Relaxed surfaces of Cu10Sb3 (P63/m)

Miller indices refer to the conventional cell with roughly a = 10.1 Å, c = 4.3 Å. A slab's termination, or an adsorbate's site, needn't be the most stable one. Unless it was free, the lattice is the bulk crystal's, which may come from another functional.

A (11-20) slab with CH3 added as an adsorbate (1 C, 80 Cu, 3 H and 24 Sb atoms), relaxed in RPBE with the first 54 atoms held:
108
Lattice="8.7179 0 0 0 17.7537 0 0 0 24.4652" pbc="T T F"
Sb 3.269 11.286 6.237
Sb 7.628 11.286 6.237
Cu 1.09 12.801 6.362
Cu 5.449 12.801 6.362
Sb 1.09 15.572 6.409
Sb 5.449 15.572 6.409
Cu 1.09 5.322 6.695
Cu 5.449 5.322 6.695
Cu 3.269 4.036 6.942
Cu 7.628 4.036 6.942
Sb 1.09 7.997 6.901
Sb 5.449 7.997 6.901
Cu 3.269 13.951 7.052
Cu 7.628 13.951 7.052
Cu 1.09 0.29 7.613
Cu 5.449 0.29 7.613
Cu 3.269 6.49 7.569
Cu 7.628 6.49 7.569
Cu 3.269 16.592 7.792
Cu 7.628 16.592 7.792
Sb 1.09 2.981 7.973
Sb 5.449 2.981 7.973
Cu 1.09 10.727 7.953
Cu 5.449 10.727 7.953
Cu 3.269 9.148 8.174
Cu 7.628 9.148 8.174
Cu 3.269 1.348 8.525
Cu 7.628 1.348 8.525
Cu 1.09 13.393 8.742
Cu 5.449 13.393 8.742
Cu 3.269 11.822 8.949
Cu 7.628 11.822 8.949
Cu 1.09 6.017 9.087
Cu 5.449 6.017 9.087
Cu 1.09 16.286 9.337
Cu 5.449 16.286 9.337
Cu 3.269 4.482 9.442
Cu 7.628 4.482 9.442
Cu 1.09 8.666 9.717
Cu 5.449 8.666 9.717
Sb 3.269 14.537 9.765
Sb 7.628 14.537 9.765
Cu 3.269 7.023 10.015
Cu 7.628 7.023 10.015
Cu 1.09 1.03 10.096
Cu 5.449 1.03 10.096
Cu 3.269 17.316 10.437
Cu 7.628 17.316 10.437
Cu 1.09 11.505 10.462
Cu 5.449 11.505 10.462
Cu 1.09 3.919 11.015
Cu 5.449 3.919 11.015
Sb 3.269 9.819 10.95
Sb 7.628 9.819 10.95
Sb 3.269 2.296 11.294
Sb 7.635 2.287 11.295
Cu 1.088 13.882 11.419
Cu 5.441 13.932 11.373
Cu 7.607 12.456 11.643
Sb 1.057 6.491 11.685
Sb 5.469 6.532 11.685
Cu 3.268 12.439 11.657
Sb 1.096 16.651 12.127
Sb 5.445 16.706 12.095
Cu 7.616 4.837 12.517
Cu 3.297 4.888 12.517
Cu 3.264 14.912 12.549
Cu 7.632 14.928 12.541
Cu 1.078 9.182 12.623
Cu 3.296 7.675 12.779
Cu 1.1 1.866 12.867
Cu 5.456 1.854 12.87
Cu 7.582 7.618 12.988
Cu 5.435 11.987 12.978
Cu 7.637 0.245 13.286
Cu 3.272 0.257 13.292
Sb 1.095 11.992 13.555
Cu 7.569 10.491 13.684
Cu 3.277 10.395 13.808
Cu 1.124 4.277 13.934
Cu 5.494 9.131 13.948
Cu 5.472 4.208 13.967
Cu 5.449 14.623 13.993
Cu 1.094 14.632 14.098
Cu 7.651 2.741 14.208
Cu 3.282 2.757 14.199
Cu 3.463 13.118 14.307
Cu 7.436 13.13 14.286
Cu 1.152 6.974 14.391
Cu 5.552 6.741 14.481
Cu 1.096 17.268 14.747
Cu 5.455 17.273 14.735
Cu 3.292 15.84 14.845
Cu 7.612 15.834 14.844
Cu 3.406 8.187 15.117
Cu 1.133 9.462 15.106
Sb 7.72 5.392 15.242
Cu 1.108 2.002 15.327
Cu 5.459 1.989 15.339
Sb 3.297 5.412 15.264
Cu 7.664 8.391 15.29
Sb 5.4 11.305 15.441
Sb 3.277 0.56 16.062
Sb 7.641 0.561 16.057
C 0.152 9.182 16.917
H 0.259 10.232 17.23
H 7.847 8.9 17.263
H 0.842 8.546 17.484

A (11-20) slab (80 Cu and 24 Sb atoms), relaxed in RPBE with the first 54 atoms held:
104
Lattice="8.7179 0 0 0 17.7537 0 0 0 24.4652" pbc="T T F"
Sb 3.269 0.815 5.818
Sb 7.628 0.815 5.818
Cu 1.09 2.264 6.569
Cu 5.449 2.264 6.569
Cu 3.269 8.353 6.635
Cu 7.628 8.353 6.635
Sb 3.269 5.558 6.882
Sb 7.628 5.558 6.882
Cu 1.09 9.632 6.877
Cu 5.449 9.632 6.877
Cu 3.269 16.075 6.998
Cu 7.628 16.075 6.998
Cu 1.09 17.52 7.16
Cu 5.449 17.52 7.16
Cu 1.09 7.174 7.451
Cu 5.449 7.174 7.451
Cu 3.269 13.469 7.534
Cu 7.628 13.469 7.534
Cu 3.269 2.946 7.756
Cu 7.628 2.946 7.756
Cu 1.09 14.845 7.801
Cu 5.449 14.845 7.801
Cu 3.269 10.409 8.133
Cu 7.628 10.409 8.133
Cu 1.09 4.439 8.191
Cu 5.449 4.439 8.191
Sb 1.09 12.111 8.329
Sb 5.449 12.111 8.329
Cu 3.269 0.392 8.558
Cu 7.628 0.392 8.558
Cu 1.09 1.921 9.005
Cu 5.449 1.921 9.005
Cu 3.269 7.715 9.002
Cu 7.628 7.715 9.002
Cu 1.09 9.315 9.286
Cu 5.449 9.315 9.286
Cu 3.269 15.126 9.311
Cu 7.628 15.126 9.311
Sb 1.09 16.811 9.799
Sb 5.449 16.811 9.799
Cu 3.269 4.958 9.864
Cu 7.628 4.958 9.864
Sb 1.09 6.602 10.246
Sb 5.449 6.602 10.246
Cu 3.269 12.585 10.229
Cu 7.628 12.585 10.229
Sb 3.269 2.275 10.568
Sb 7.628 2.275 10.568
Cu 1.09 14.045 10.585
Cu 5.449 14.045 10.585
Cu 1.09 3.919 10.95
Cu 5.449 3.919 10.95
Sb 3.269 9.819 11.015
Sb 7.628 9.819 11.015
Cu 1.089 11.476 11.319
Cu 5.449 11.455 11.29
Cu 3.441 17.57 11.843
Cu 3.255 7.172 11.899
Cu 7.64 7.175 11.898
Cu 7.409 17.584 11.87
Cu 1.076 1.131 11.995
Sb 3.236 14.693 12.033
Sb 7.656 14.698 12.032
Cu 3.268 4.573 12.406
Cu 7.627 4.578 12.405
Cu 5.448 8.713 12.441
Cu 1.089 8.63 12.468
Cu 1.083 16.359 12.694
Cu 5.448 6.125 12.847
Cu 5.441 15.98 12.801
Cu 1.087 5.986 12.86
Cu 3.257 11.885 12.897
Cu 7.641 11.886 12.896
Cu 1.088 13.43 13.104
Cu 5.448 13.354 13.066
Cu 1.086 3.373 13.35
Cu 3.088 1.589 13.645
Cu 5.444 0.448 13.74
Cu 7.8 1.592 13.671
Sb 5.441 3.065 13.69
Cu 3.26 9.174 13.873
Cu 7.636 9.176 13.874
Cu 1.09 10.81 13.936
Cu 5.449 10.831 13.931
Cu 3.3 16.682 14.242
Cu 3.251 6.462 14.324
Cu 7.64 6.466 14.324
Cu 7.593 16.677 14.251
Cu 1.089 0.332 14.483
Cu 3.279 14.01 14.742
Cu 7.618 14.009 14.744
Cu 3.202 3.908 14.881
Cu 7.676 3.92 14.881
Cu 5.44 5.25 15.146
Sb 1.089 7.941 15.131
Sb 5.447 7.952 15.112
Cu 1.084 5.215 15.214
Cu 1.091 12.879 15.492
Cu 5.449 12.904 15.49
Sb 1.091 15.591 15.521
Sb 5.445 15.627 15.544
Sb 3.276 11.374 15.616
Sb 7.626 11.375 15.617
Sb 1.071 2.559 15.86

A (11-20) slab with Cl added as an adsorbate (1 Cl, 80 Cu and 24 Sb atoms), relaxed in RPBE with the first 54 atoms held:
105
Lattice="8.7179 0 0 0 17.7537 0 0 0 24.4652" pbc="T T F"
Sb 3.269 11.286 6.237
Sb 7.628 11.286 6.237
Cu 1.09 12.801 6.362
Cu 5.449 12.801 6.362
Sb 1.09 15.572 6.409
Sb 5.449 15.572 6.409
Cu 1.09 5.322 6.695
Cu 5.449 5.322 6.695
Cu 3.269 4.036 6.942
Cu 7.628 4.036 6.942
Sb 1.09 7.997 6.901
Sb 5.449 7.997 6.901
Cu 3.269 13.951 7.052
Cu 7.628 13.951 7.052
Cu 1.09 0.29 7.613
Cu 5.449 0.29 7.613
Cu 3.269 6.49 7.569
Cu 7.628 6.49 7.569
Cu 3.269 16.592 7.792
Cu 7.628 16.592 7.792
Sb 1.09 2.981 7.973
Sb 5.449 2.981 7.973
Cu 1.09 10.727 7.953
Cu 5.449 10.727 7.953
Cu 3.269 9.148 8.174
Cu 7.628 9.148 8.174
Cu 3.269 1.348 8.525
Cu 7.628 1.348 8.525
Cu 1.09 13.393 8.742
Cu 5.449 13.393 8.742
Cu 3.269 11.822 8.949
Cu 7.628 11.822 8.949
Cu 1.09 6.017 9.087
Cu 5.449 6.017 9.087
Cu 1.09 16.286 9.337
Cu 5.449 16.286 9.337
Cu 3.269 4.482 9.442
Cu 7.628 4.482 9.442
Cu 1.09 8.666 9.717
Cu 5.449 8.666 9.717
Sb 3.269 14.537 9.765
Sb 7.628 14.537 9.765
Cu 3.269 7.023 10.015
Cu 7.628 7.023 10.015
Cu 1.09 1.03 10.096
Cu 5.449 1.03 10.096
Cu 3.269 17.316 10.437
Cu 7.628 17.316 10.437
Cu 1.09 11.505 10.462
Cu 5.449 11.505 10.462
Cu 1.09 3.919 11.015
Cu 5.449 3.919 11.015
Sb 3.269 9.819 10.95
Sb 7.628 9.819 10.95
Sb 3.269 2.313 11.288
Sb 7.628 2.316 11.29
Cu 1.091 13.911 11.438
Cu 5.457 13.903 11.449
Sb 1.125 6.49 11.67
Sb 5.416 6.471 11.7
Cu 3.276 12.493 11.727
Cu 7.637 12.478 11.754
Sb 1.091 16.798 12.14
Sb 5.45 16.798 12.143
Cu 5.443 9.107 12.42
Cu 3.263 4.877 12.521
Cu 7.631 4.895 12.506
Cu 3.274 15.13 12.462
Cu 7.632 15.134 12.461
Cu 1.095 9.116 12.631
Cu 1.088 1.968 12.917
Cu 5.448 1.989 12.918
Cu 7.616 7.569 12.884
Cu 3.287 7.586 13.119
Cu 3.273 0.437 13.334
Cu 7.626 0.441 13.339
Cu 3.282 10.254 13.646
Sb 1.115 12.059 13.632
Cu 7.679 10.291 13.703
Sb 5.455 12.048 13.67
Cu 1.081 4.379 13.962
Cu 5.437 4.397 13.978
Cu 1.095 14.828 14.066
Cu 5.458 14.823 14.068
Cu 3.266 2.887 14.26
Cu 7.622 2.896 14.253
Cu 3.28 13.503 14.309
Cu 7.642 13.491 14.302
Cu 1.058 7.046 14.416
Cu 5.413 7.049 14.551
Cu 1.092 17.487 14.745
Cu 5.474 9.542 14.833
Cu 3.275 16.059 14.827
Cu 7.634 16.056 14.828
Cu 5.452 17.48 14.751
Cu 1.054 9.596 15.075
Cu 7.598 8.251 15.218
Sb 3.239 5.51 15.272
Sb 7.615 5.506 15.274
Cu 1.083 2.176 15.394
Cu 5.449 2.172 15.391
Cu 3.303 8.322 15.472
Sb 3.268 0.73 16.116
Sb 7.628 0.724 16.119
Cl 2.159 9.468 17.084

A (11-20) slab with Cl added as an adsorbate (1 Cl, 80 Cu and 24 Sb atoms), relaxed in RPBE with the first 54 atoms held:
105
Lattice="8.7179 0 0 0 17.7537 0 0 0 24.4652" pbc="T T F"
Sb 3.269 0.815 5.818
Sb 7.628 0.815 5.818
Cu 1.09 2.264 6.569
Cu 5.449 2.264 6.569
Cu 3.269 8.353 6.635
Cu 7.628 8.353 6.635
Sb 3.269 5.558 6.882
Sb 7.628 5.558 6.882
Cu 1.09 9.632 6.877
Cu 5.449 9.632 6.877
Cu 3.269 16.075 6.998
Cu 7.628 16.075 6.998
Cu 1.09 17.52 7.16
Cu 5.449 17.52 7.16
Cu 1.09 7.174 7.451
Cu 5.449 7.174 7.451
Cu 3.269 13.469 7.534
Cu 7.628 13.469 7.534
Cu 3.269 2.946 7.756
Cu 7.628 2.946 7.756
Cu 1.09 14.845 7.801
Cu 5.449 14.845 7.801
Cu 3.269 10.409 8.133
Cu 7.628 10.409 8.133
Cu 1.09 4.439 8.191
Cu 5.449 4.439 8.191
Sb 1.09 12.111 8.329
Sb 5.449 12.111 8.329
Cu 3.269 0.392 8.558
Cu 7.628 0.392 8.558
Cu 1.09 1.921 9.005
Cu 5.449 1.921 9.005
Cu 3.269 7.715 9.002
Cu 7.628 7.715 9.002
Cu 1.09 9.315 9.286
Cu 5.449 9.315 9.286
Cu 3.269 15.126 9.311
Cu 7.628 15.126 9.311
Sb 1.09 16.811 9.799
Sb 5.449 16.811 9.799
Cu 3.269 4.958 9.864
Cu 7.628 4.958 9.864
Sb 1.09 6.602 10.246
Sb 5.449 6.602 10.246
Cu 3.269 12.585 10.229
Cu 7.628 12.585 10.229
Sb 3.269 2.275 10.568
Sb 7.628 2.275 10.568
Cu 1.09 14.045 10.585
Cu 5.449 14.045 10.585
Cu 1.09 3.919 10.95
Cu 5.449 3.919 10.95
Sb 3.269 9.819 11.015
Sb 7.628 9.819 11.015
Cu 1.09 11.466 11.315
Cu 5.45 11.466 11.318
Cu 3.276 17.417 11.732
Cu 7.62 17.408 11.713
Cu 3.258 7.176 11.85
Cu 1.088 1.044 11.876
Cu 5.45 1.07 11.878
Cu 7.651 7.222 11.919
Sb 3.271 14.681 12.047
Sb 7.63 14.679 12.047
Cu 7.609 4.671 12.373
Cu 1.103 8.716 12.448
Cu 3.296 4.635 12.5
Cu 5.448 8.738 12.464
Cu 1.092 16.208 12.776
Cu 5.452 16.211 12.774
Cu 5.463 6.15 12.861
Cu 3.273 11.912 12.911
Cu 7.631 11.905 12.909
Cu 1.099 6.091 12.964
Cu 1.092 13.412 13.087
Cu 5.452 13.417 13.089
Cu 3.274 1.488 13.547
Cu 7.643 1.478 13.518
Sb 1.101 3.17 13.723
Sb 5.461 3.131 13.857
Cu 3.284 9.296 13.885
Cu 7.636 9.261 13.878
Cu 1.09 10.877 13.963
Cu 5.459 10.886 13.971
Cu 1.099 0.397 14.326
Cu 5.46 0.395 14.327
Cu 3.305 6.645 14.287
Cu 3.276 16.711 14.28
Cu 7.635 16.713 14.274
Cu 7.673 6.608 14.372
Cu 3.272 14.086 14.78
Cu 7.635 14.085 14.774
Cu 7.672 4.117 14.854
Cu 3.311 4.061 15.041
Sb 1.102 8.124 15.121
Cu 5.511 5.43 15.213
Sb 5.473 8.101 15.162
Cu 1.107 5.446 15.441
Cu 1.095 12.977 15.51
Cu 5.454 12.984 15.513
Sb 7.632 11.465 15.647
Sb 1.095 15.705 15.59
Sb 5.455 15.704 15.589
Sb 3.276 11.465 15.65
Cl 2.465 4.574 17.113

A (11-20) slab with Cl added as an adsorbate (1 Cl, 80 Cu and 24 Sb atoms), relaxed in RPBE with the first 54 atoms held:
105
Lattice="8.7179 0 0 0 17.7537 0 0 0 24.4652" pbc="T T F"
Sb 3.269 0.815 5.818
Sb 7.628 0.815 5.818
Cu 1.09 2.264 6.569
Cu 5.449 2.264 6.569
Cu 3.269 8.353 6.635
Cu 7.628 8.353 6.635
Sb 3.269 5.558 6.882
Sb 7.628 5.558 6.882
Cu 1.09 9.632 6.877
Cu 5.449 9.632 6.877
Cu 3.269 16.075 6.998
Cu 7.628 16.075 6.998
Cu 1.09 17.52 7.16
Cu 5.449 17.52 7.16
Cu 1.09 7.174 7.451
Cu 5.449 7.174 7.451
Cu 3.269 13.469 7.534
Cu 7.628 13.469 7.534
Cu 3.269 2.946 7.756
Cu 7.628 2.946 7.756
Cu 1.09 14.845 7.801
Cu 5.449 14.845 7.801
Cu 3.269 10.409 8.133
Cu 7.628 10.409 8.133
Cu 1.09 4.439 8.191
Cu 5.449 4.439 8.191
Sb 1.09 12.111 8.329
Sb 5.449 12.111 8.329
Cu 3.269 0.392 8.558
Cu 7.628 0.392 8.558
Cu 1.09 1.921 9.005
Cu 5.449 1.921 9.005
Cu 3.269 7.715 9.002
Cu 7.628 7.715 9.002
Cu 1.09 9.315 9.286
Cu 5.449 9.315 9.286
Cu 3.269 15.126 9.311
Cu 7.628 15.126 9.311
Sb 1.09 16.811 9.799
Sb 5.449 16.811 9.799
Cu 3.269 4.958 9.864
Cu 7.628 4.958 9.864
Sb 1.09 6.602 10.246
Sb 5.449 6.602 10.246
Cu 3.269 12.585 10.229
Cu 7.628 12.585 10.229
Sb 3.269 2.275 10.568
Sb 7.628 2.275 10.568
Cu 1.09 14.045 10.585
Cu 5.449 14.045 10.585
Cu 1.09 3.919 10.95
Cu 5.449 3.919 10.95
Sb 3.269 9.819 11.015
Sb 7.628 9.819 11.015
Cu 1.089 11.468 11.313
Cu 5.449 11.468 11.313
Cu 7.628 17.4 11.694
Cu 3.269 7.185 11.839
Cu 3.269 17.449 11.794
Cu 1.082 1.07 11.874
Cu 5.456 1.07 11.874
Cu 7.628 7.216 11.933
Sb 3.269 14.695 12.043
Sb 7.628 14.678 12.046
Cu 3.269 4.65 12.45
Cu 7.628 4.66 12.383
Cu 1.095 8.725 12.456
Cu 5.444 8.725 12.456
Cu 1.089 16.208 12.779
Cu 5.45 16.208 12.779
Cu 1.082 6.113 12.923
Cu 5.456 6.113 12.923
Cu 3.269 11.921 12.907
Cu 7.628 11.908 12.908
Cu 1.092 13.417 13.083
Cu 5.446 13.417 13.083
Cu 7.628 1.456 13.508
Cu 3.269 1.542 13.58
Sb 1.039 3.165 13.801
Sb 5.499 3.165 13.801
Cu 3.269 9.31 13.88
Cu 7.628 9.267 13.88
Cu 1.084 10.886 13.965
Cu 5.455 10.886 13.965
Cu 1.094 0.4 14.317
Cu 5.444 0.4 14.317
Cu 3.269 6.67 14.258
Cu 3.269 16.73 14.304
Cu 7.628 16.711 14.27
Cu 7.628 6.622 14.39
Cu 3.269 14.102 14.778
Cu 7.628 14.095 14.774
Cu 3.269 3.982 14.918
Cu 7.628 4.186 14.925
Sb 1.081 8.127 15.14
Sb 5.457 8.127 15.14
Cu 1.138 5.437 15.356
Cu 5.4 5.437 15.356
Cu 1.091 12.992 15.507
Cu 5.448 12.992 15.507
Sb 3.269 11.478 15.646
Sb 7.628 11.48 15.647
Sb 1.088 15.715 15.596
Sb 5.45 15.715 15.596
Cl 3.269 4.999 16.964

A (11-20) slab with OH added as an adsorbate (80 Cu, 1 H, 1 O and 24 Sb atoms), relaxed in RPBE with the first 54 atoms held:
106
Lattice="8.7179 0 0 0 17.7537 0 0 0 24.4652" pbc="T T F"
Sb 3.269 0.815 5.818
Sb 7.628 0.815 5.818
Cu 1.09 2.264 6.569
Cu 5.449 2.264 6.569
Cu 3.269 8.353 6.635
Cu 7.628 8.353 6.635
Sb 3.269 5.558 6.882
Sb 7.628 5.558 6.882
Cu 1.09 9.632 6.877
Cu 5.449 9.632 6.877
Cu 3.269 16.075 6.998
Cu 7.628 16.075 6.998
Cu 1.09 17.52 7.16
Cu 5.449 17.52 7.16
Cu 1.09 7.174 7.451
Cu 5.449 7.174 7.451
Cu 3.269 13.469 7.534
Cu 7.628 13.469 7.534
Cu 3.269 2.946 7.756
Cu 7.628 2.946 7.756
Cu 1.09 14.845 7.801
Cu 5.449 14.845 7.801
Cu 3.269 10.409 8.133
Cu 7.628 10.409 8.133
Cu 1.09 4.439 8.191
Cu 5.449 4.439 8.191
Sb 1.09 12.111 8.329
Sb 5.449 12.111 8.329
Cu 3.269 0.392 8.558
Cu 7.628 0.392 8.558
Cu 1.09 1.921 9.005
Cu 5.449 1.921 9.005
Cu 3.269 7.715 9.002
Cu 7.628 7.715 9.002
Cu 1.09 9.315 9.286
Cu 5.449 9.315 9.286
Cu 3.269 15.126 9.311
Cu 7.628 15.126 9.311
Sb 1.09 16.811 9.799
Sb 5.449 16.811 9.799
Cu 3.269 4.958 9.864
Cu 7.628 4.958 9.864
Sb 1.09 6.602 10.246
Sb 5.449 6.602 10.246
Cu 3.269 12.585 10.229
Cu 7.628 12.585 10.229
Sb 3.269 2.275 10.568
Sb 7.628 2.275 10.568
Cu 1.09 14.045 10.585
Cu 5.449 14.045 10.585
Cu 1.09 3.919 10.95
Cu 5.449 3.919 10.95
Sb 3.269 9.819 11.015
Sb 7.628 9.819 11.015
Cu 1.09 11.463 11.317
Cu 5.451 11.465 11.321
Cu 3.274 17.411 11.728
Cu 7.617 17.405 11.714
Cu 1.086 1.045 11.873
Cu 5.448 1.066 11.874
Cu 3.255 7.177 11.863
Cu 7.655 7.227 11.913
Sb 3.271 14.677 12.047
Sb 7.63 14.676 12.047
Cu 7.606 4.676 12.369
Cu 3.304 4.629 12.514
Cu 1.105 8.711 12.454
Cu 5.451 8.749 12.47
Cu 1.091 16.202 12.777
Cu 5.45 16.206 12.778
Cu 5.467 6.167 12.852
Cu 3.276 11.91 12.913
Cu 7.631 11.903 12.913
Cu 1.101 6.081 12.963
Cu 1.092 13.41 13.085
Cu 5.453 13.416 13.089
Cu 3.274 1.477 13.542
Cu 7.644 1.481 13.513
Sb 1.117 3.16 13.726
Sb 5.451 3.134 13.862
Cu 3.289 9.289 13.884
Cu 7.639 9.267 13.883
Cu 1.095 10.878 13.961
Cu 5.459 10.887 13.976
Cu 1.095 0.391 14.321
Cu 5.461 0.395 14.32
Cu 3.311 6.632 14.297
Cu 3.276 16.709 14.28
Cu 7.633 16.712 14.274
Cu 7.683 6.61 14.364
Cu 7.685 4.116 14.835
Cu 3.271 14.086 14.781
Cu 7.635 14.084 14.775
Cu 3.344 4.044 15.102
Sb 1.107 8.125 15.126
Cu 5.526 5.428 15.195
Sb 5.479 8.092 15.17
Cu 1.103 5.47 15.455
Cu 1.095 12.975 15.508
Cu 5.453 12.986 15.513
Sb 1.094 15.704 15.59
Sb 5.455 15.706 15.589
Sb 3.276 11.464 15.65
Sb 7.632 11.467 15.651
O 2.297 4.498 16.715
H 2.787 5.099 17.3

A (11-20) slab with OH added as an adsorbate (80 Cu, 1 H, 1 O and 24 Sb atoms), relaxed in RPBE with the first 54 atoms held:
106
Lattice="8.7179 0 0 0 17.7537 0 0 0 24.4652" pbc="T T F"
Sb 3.269 11.286 6.237
Sb 7.628 11.286 6.237
Cu 1.09 12.801 6.362
Cu 5.449 12.801 6.362
Sb 1.09 15.572 6.409
Sb 5.449 15.572 6.409
Cu 1.09 5.322 6.695
Cu 5.449 5.322 6.695
Cu 3.269 4.036 6.942
Cu 7.628 4.036 6.942
Sb 1.09 7.997 6.901
Sb 5.449 7.997 6.901
Cu 3.269 13.951 7.052
Cu 7.628 13.951 7.052
Cu 1.09 0.29 7.613
Cu 5.449 0.29 7.613
Cu 3.269 6.49 7.569
Cu 7.628 6.49 7.569
Cu 3.269 16.592 7.792
Cu 7.628 16.592 7.792
Sb 1.09 2.981 7.973
Sb 5.449 2.981 7.973
Cu 1.09 10.727 7.953
Cu 5.449 10.727 7.953
Cu 3.269 9.148 8.174
Cu 7.628 9.148 8.174
Cu 3.269 1.348 8.525
Cu 7.628 1.348 8.525
Cu 1.09 13.393 8.742
Cu 5.449 13.393 8.742
Cu 3.269 11.822 8.949
Cu 7.628 11.822 8.949
Cu 1.09 6.017 9.087
Cu 5.449 6.017 9.087
Cu 1.09 16.286 9.337
Cu 5.449 16.286 9.337
Cu 3.269 4.482 9.442
Cu 7.628 4.482 9.442
Cu 1.09 8.666 9.717
Cu 5.449 8.666 9.717
Sb 3.269 14.537 9.765
Sb 7.628 14.537 9.765
Cu 3.269 7.023 10.015
Cu 7.628 7.023 10.015
Cu 1.09 1.03 10.096
Cu 5.449 1.03 10.096
Cu 3.269 17.316 10.437
Cu 7.628 17.316 10.437
Cu 1.09 11.505 10.462
Cu 5.449 11.505 10.462
Cu 1.09 3.919 11.015
Cu 5.449 3.919 11.015
Sb 3.269 9.819 10.95
Sb 7.628 9.819 10.95
Sb 3.271 2.313 11.297
Sb 7.635 2.294 11.29
Cu 1.082 13.892 11.418
Cu 5.437 13.89 11.442
Sb 1.072 6.476 11.664
Sb 5.504 6.567 11.707
Cu 3.276 12.454 11.693
Cu 7.585 12.468 11.68
Sb 1.093 16.703 12.126
Sb 5.445 16.756 12.089
Cu 7.63 4.819 12.49
Cu 3.321 4.893 12.523
Cu 3.268 15.017 12.49
Cu 7.621 15.03 12.482
Cu 1.058 9.167 12.563
Cu 3.264 7.613 12.805
Cu 1.102 1.901 12.881
Cu 5.463 1.908 12.885
Cu 7.735 7.491 13.176
Cu 5.521 9.013 13.25
Cu 5.408 12.016 13.205
Cu 3.278 0.316 13.309
Cu 7.635 0.311 13.307
Cu 3.243 10.419 13.642
Cu 7.531 10.547 13.612
Sb 1.07 12.03 13.579
Cu 1.151 4.312 13.933
Cu 5.489 4.272 13.972
Cu 5.442 14.664 13.973
Cu 1.091 14.712 14.073
Cu 3.298 2.814 14.219
Cu 7.662 2.807 14.236
Cu 3.37 13.266 14.24
Cu 7.501 13.273 14.215
Cu 1.289 6.999 14.386
Cu 5.556 6.828 14.541
Cu 1.099 17.331 14.744
Cu 5.456 17.339 14.733
Cu 3.3 15.897 14.829
Cu 7.6 15.892 14.826
Cu 1.154 9.5 15.005
Cu 3.572 8.375 15.102
Sb 7.766 5.486 15.222
Cu 1.12 2.053 15.342
Sb 3.33 5.502 15.293
Cu 7.239 8.64 15.342
Cu 5.472 2.05 15.354
Sb 5.273 10.546 15.435
Sb 3.288 0.615 16.075
Sb 7.645 0.612 16.07
O 0.002 9.228 16.564
H 0.332 8.487 17.1

A (11-20) slab (40 Cu and 12 Sb atoms), relaxed in RPBE with the first 21 atoms held:
52
Lattice="4.359 0 0 0 17.7537 0 0 0 24.4652" pbc="T T F"
Cu 3.269 7.847 10.195
Cu 1.09 9.315 10.536
Cu 3.269 15.126 10.561
Sb 1.09 16.811 11.049
Cu 3.269 4.958 11.114
Sb 1.09 6.602 11.496
Cu 3.269 12.585 11.479
Sb 3.269 2.275 11.818
Cu 1.09 14.045 11.835
Cu 1.09 3.919 12.2
Sb 3.269 9.819 12.265
Cu 1.09 11.505 12.753
Cu 3.269 17.316 12.778
Cu 1.09 1.03 13.119
Cu 3.269 7.023 13.2
Cu 1.09 8.666 13.498
Sb 3.269 14.537 13.45
Cu 3.269 4.482 13.773
Cu 1.09 16.286 13.878
Cu 1.09 5.918 14.22
Cu 3.269 11.836 14.22
Sb 3.269 0.819 7.073
Cu 1.09 2.269 7.822
Cu 3.269 8.365 7.818
Cu 1.09 9.634 8.118
Sb 3.269 5.572 8.165
Cu 3.269 16.074 8.249
Cu 1.09 17.521 8.411
Cu 1.09 7.189 8.708
Cu 3.269 13.465 8.785
Cu 3.269 2.948 9.008
Cu 1.09 14.844 9.052
Cu 3.269 10.432 9.335
Cu 1.09 4.441 9.452
Sb 1.09 12.11 9.576
Cu 3.269 0.389 9.812
Cu 1.09 1.92 10.255
Cu 1.09 13.395 14.47
Cu 3.269 1.359 14.685
Cu 3.269 9.147 15.032
Sb 1.09 2.996 15.262
Cu 1.09 10.737 15.252
Cu 3.269 16.602 15.422
Cu 1.09 0.297 15.595
Cu 3.269 6.492 15.661
Cu 3.269 13.959 16.164
Cu 3.269 4.05 16.288
Sb 1.09 7.997 16.307
Cu 1.09 5.323 16.618
Sb 1.09 15.58 16.805
Cu 1.09 12.809 16.85
Sb 3.269 11.291 16.952

A (11-20) slab (40 Cu and 12 Sb atoms), relaxed in RPBE with the first 35 atoms held:
52
Lattice="4.359 0 0 0 17.7537 0 0 0 24.4652" pbc="T T F"
Sb 3.269 0.819 5.823
Cu 1.09 2.269 6.572
Cu 3.269 8.365 6.568
Sb 3.269 5.572 6.915
Cu 1.09 9.634 6.868
Cu 3.269 16.074 6.999
Cu 1.09 17.521 7.161
Cu 1.09 7.189 7.458
Cu 3.269 13.465 7.535
Cu 3.269 2.948 7.758
Cu 1.09 14.844 7.802
Cu 3.269 10.432 8.085
Cu 1.09 4.441 8.202
Sb 1.09 12.11 8.326
Cu 3.269 0.389 8.562
Cu 3.269 7.847 8.945
Cu 1.09 1.92 9.005
Cu 1.09 9.315 9.286
Cu 3.269 15.126 9.311
Sb 1.09 16.811 9.799
Cu 3.269 4.958 9.864
Sb 1.09 6.602 10.246
Cu 3.269 12.585 10.229
Sb 3.269 2.275 10.568
Cu 1.09 14.045 10.585
Cu 1.09 3.919 10.95
Sb 3.269 9.819 11.015
Cu 1.09 11.505 11.503
Cu 3.269 17.316 11.528
Cu 1.09 1.03 11.869
Cu 3.269 7.023 11.95
Cu 1.09 8.666 12.248
Sb 3.269 14.537 12.2
Cu 3.269 4.482 12.523
Cu 1.09 16.286 12.628
Cu 1.09 6.02 12.879
Cu 3.269 11.825 13.018
Cu 1.09 13.392 13.223
Cu 3.269 1.345 13.44
Cu 3.269 9.149 13.789
Sb 1.09 2.977 13.997
Cu 1.09 10.728 14.012
Cu 3.269 16.592 14.175
Cu 1.09 0.288 14.353
Cu 3.269 6.492 14.397
Cu 3.269 13.95 14.916
Cu 3.269 4.039 15.021
Sb 1.09 7.997 15.064
Cu 1.09 5.323 15.269
Cu 1.09 12.801 15.604
Sb 1.09 15.571 15.557
Sb 3.269 11.285 15.73
